Relaxed structures: Fm-3m Cu(100) on I4/m XeIF7(001)

9 cells of Cu(100) on 1 of XeIF7(001), with [01-1] along [100]; the film is strained by −2.1% and −2.1% in the plane and +2.6% along its normal. The learned potential PET-MAD placed the film on the substrate, for up to three pairs of terminations. DFT then relaxed up to 6 Å on each side of the interface, with the rest of the substrate held and the rest of the film rigid, and the same atoms of each slab alone.

The interface (Cu63F56I8Xe8), relaxed in r2SCAN+rVV10:
135
Lattice="7.4152 0 0 0 7.4152 0 0 0 50.4" pbc="T T F"
F 3.729 3.703 6.963
F 3.175 1.883 8.513
F 5.536 3.153 8.534
F 1.909 4.251 8.517
F 4.261 5.51 8.536
I 3.718 3.696 8.819
Xe 3.721 0 11.128
F 4.522 1.861 11.116
F 1.885 2.907 11.107
Xe 0.021 3.707 11.117
F 5.577 4.513 11.111
F 2.916 5.555 11.104
F 0.005 7.414 12.338
I 3.71 3.711 13.316
F 3.228 1.887 13.63
F 5.532 3.225 13.636
F 1.885 4.188 13.632
F 4.188 5.534 13.643
F 5.596 0.477 13.873
F 0.473 1.823 13.882
F 6.935 5.593 13.884
F 1.825 6.947 13.886
I 0 0 14.216
F 3.708 3.708 15.177
Xe 3.708 0 16.411
F 1.83 0.789 16.411
F 6.626 1.83 16.411
Xe 0 3.708 16.411
F 0.789 5.586 16.411
F 5.586 6.626 16.411
F 3.708 3.708 17.645
I 0 0 18.606
F 5.608 0.48 18.933
F 0.48 1.808 18.933
F 6.935 5.608 18.933
F 1.808 6.935 18.933
F 3.228 1.9 19.157
F 5.515 3.228 19.157
F 1.9 4.188 19.157
F 4.188 5.515 19.157
I 3.708 3.708 19.484
F 0 0 20.445
Xe 3.708 0 21.679
F 4.497 1.878 21.679
F 1.878 2.918 21.679
Xe 0 3.708 21.679
F 5.537 4.497 21.679
F 2.918 5.537 21.679
F 0 0 22.913
I 3.708 3.708 23.874
F 5.511 0.532 24.247
F 3.212 1.905 24.213
F 5.532 3.27 24.183
F 1.895 4.196 24.214
F 4.165 5.526 24.183
F 0.45 1.88 24.356
F 6.879 5.672 24.565
F 1.691 7.004 24.616
I 7.29 0.108 24.74
F 3.723 3.716 25.726
F 6.315 2.04 26.547
Xe 3.83 0.036 27.174
Xe 0.131 3.455 27.203
F 0.691 0.075 27.521
F 1.353 4.889 27.982
F 6.278 5.956 28.584
F 6.512 0.959 29.099
I 0.293 6.99 29.312
F 1.412 1.019 29.864
F 6.594 6.9 30.97
F 7.373 2.624 31.443
F 1.622 6.153 31.372
Cu 1.354 0.039 32.915
Cu 1.291 2.489 32.853
Cu 6.094 2.53 32.87
Cu 1.298 4.937 32.912
Cu 6.218 0.032 32.958
Cu 3.802 0.057 32.972
Cu 3.695 2.508 32.961
Cu 3.787 4.964 32.971
Cu 6.2 4.995 32.992
Cu 0.045 1.267 34.693
Cu 2.489 1.268 34.709
Cu 5.001 1.288 34.72
Cu 0.039 3.746 34.706
Cu 2.48 3.742 34.711
Cu 4.981 3.733 34.731
Cu 0.069 6.216 34.715
Cu 2.535 6.208 34.735
Cu 4.994 6.224 34.736
Cu 1.28 0.036 36.544
Cu 3.754 0.045 36.545
Cu 6.227 0.039 36.548
Cu 1.269 2.506 36.543
Cu 3.738 2.506 36.545
Cu 6.226 2.51 36.532
Cu 1.277 4.978 36.549
Cu 3.751 4.975 36.543
Cu 6.224 4.983 36.552
Cu 0.041 1.273 38.38
Cu 2.513 1.273 38.38
Cu 4.985 1.273 38.38
Cu 0.041 3.745 38.38
Cu 2.513 3.745 38.38
Cu 4.985 3.745 38.38
Cu 0.041 6.216 38.38
Cu 2.513 6.216 38.38
Cu 4.985 6.216 38.38
Cu 1.278 0.038 40.183
Cu 3.75 0.038 40.183
Cu 6.222 0.038 40.183
Cu 1.278 2.51 40.183
Cu 3.75 2.51 40.183
Cu 6.222 2.51 40.183
Cu 1.278 4.981 40.183
Cu 3.75 4.981 40.183
Cu 6.222 4.981 40.183
Cu 0.041 1.271 42.003
Cu 2.513 1.271 42.003
Cu 4.985 1.271 42.003
Cu 0.041 3.743 42.003
Cu 2.513 3.743 42.003
Cu 4.985 3.743 42.003
Cu 0.041 6.215 42.003
Cu 2.513 6.215 42.003
Cu 4.985 6.215 42.003
Cu 1.278 0.036 43.771
Cu 3.75 0.036 43.771
Cu 6.221 0.036 43.771
Cu 1.278 2.507 43.771
Cu 3.75 2.507 43.771
Cu 6.221 2.507 43.771
Cu 1.278 4.979 43.771
Cu 3.75 4.979 43.771
Cu 6.221 4.979 43.771

The strained slab of Fm-3m Cu(100) alone (Cu63), relaxed in r2SCAN+rVV10:
63
Lattice="7.4152 0 0 0 7.4152 0 0 0 24" pbc="T T F"
Cu 3.705 0.002 6.565
Cu 6.177 0 6.564
Cu 1.227 2.468 6.565
Cu 3.699 2.473 6.565
Cu 6.17 2.472 6.565
Cu 1.238 4.94 6.565
Cu 3.71 4.945 6.565
Cu 6.182 4.944 6.565
Cu 1.234 7.412 6.564
Cu 2.466 1.236 8.343
Cu 4.938 1.235 8.342
Cu 7.41 1.235 8.341
Cu 2.468 3.707 8.343
Cu 4.939 3.707 8.343
Cu 7.412 3.707 8.342
Cu -0.001 6.179 8.342
Cu 2.471 6.179 8.342
Cu 4.943 6.179 8.342
Cu 1.232 0 10.169
Cu 3.704 -0.001 10.168
Cu 6.176 0 10.169
Cu 1.23 2.471 10.169
Cu 3.703 2.471 10.169
Cu 6.174 2.471 10.168
Cu 1.234 4.943 10.169
Cu 3.705 4.943 10.169
Cu 6.177 4.943 10.168
Cu 2.468 1.236 12.002
Cu 4.94 1.236 12.002
Cu 7.412 1.236 12.002
Cu 2.468 3.707 12.002
Cu 4.94 3.707 12.002
Cu 7.412 3.707 12.002
Cu 2.468 6.179 12.002
Cu 4.94 6.179 12.002
Cu 7.412 6.179 12.002
Cu 1.233 0.001 13.806
Cu 3.705 0.001 13.806
Cu 6.177 0.001 13.806
Cu 1.233 2.472 13.806
Cu 3.705 2.472 13.806
Cu 6.177 2.472 13.806
Cu 1.233 4.944 13.806
Cu 3.705 4.944 13.806
Cu 6.177 4.944 13.806
Cu 2.468 1.234 15.625
Cu 4.94 1.234 15.625
Cu 7.411 1.234 15.625
Cu 2.468 3.706 15.625
Cu 4.94 3.706 15.625
Cu 7.411 3.706 15.625
Cu 2.468 6.178 15.625
Cu 4.94 6.178 15.625
Cu 7.411 6.178 15.625
Cu 1.233 2.47 17.393
Cu 3.705 2.47 17.393
Cu 6.177 2.47 17.393
Cu 1.233 4.942 17.393
Cu 3.705 4.942 17.393
Cu 6.177 4.942 17.393
Cu 1.233 7.414 17.393
Cu 3.705 7.414 17.393
Cu 6.177 7.414 17.393
